Relaxed crystal structures

YZrGa3 (Cmcm), relaxed in r2SCAN:
{"group": "Cmcm", "cell": {"a": 4.025, "b": 24.875, "c": 4.019}, "sites": [["Y", "4c", 0, 0.0753, 0.25], ["Zr", "4c", 0, 0.7938, 0.25], ["Ga", "4c", 0, 0.3769, 0.25], ["Ga", "4c", 0, 0.4747, 0.25], ["Ga", "4c", 0, 0.6819, 0.25]]}

Y2GaGe2 (Immm), relaxed in r2SCAN:
{"group": "Immm", "cell": {"a": 4.069, "b": 6.164, "c": 8.581}, "sites": [["Y", "4i", 0, 0, 0.2822], ["Ga", "2b", 0, 0.5, 0.5], ["Ge", "4g", 0, 0.2919, 0]]}
